Relaxed crystal structures

Cd2SnO4 (R-3), relaxed in r2SCAN:
{"group": "R-3", "cell": {"a": 15.133, "c": 9.728}, "sites": [["Cd", "18f", 0.0717, 0.2491, 0.0886], ["Cd", "18f", 0.0457, 0.2336, 0.4056], ["Sn", "18f", 0.0591, 0.2736, 0.7501], ["O", "18f", 0.0085, 0.3449, 0.5998], ["O", "18f", 0.1448, 0.2435, 0.8929], ["O", "18f", 0.1276, 0.2444, 0.5924], ["O", "18f", 0.1495, 0.2266, 0.2558]]}
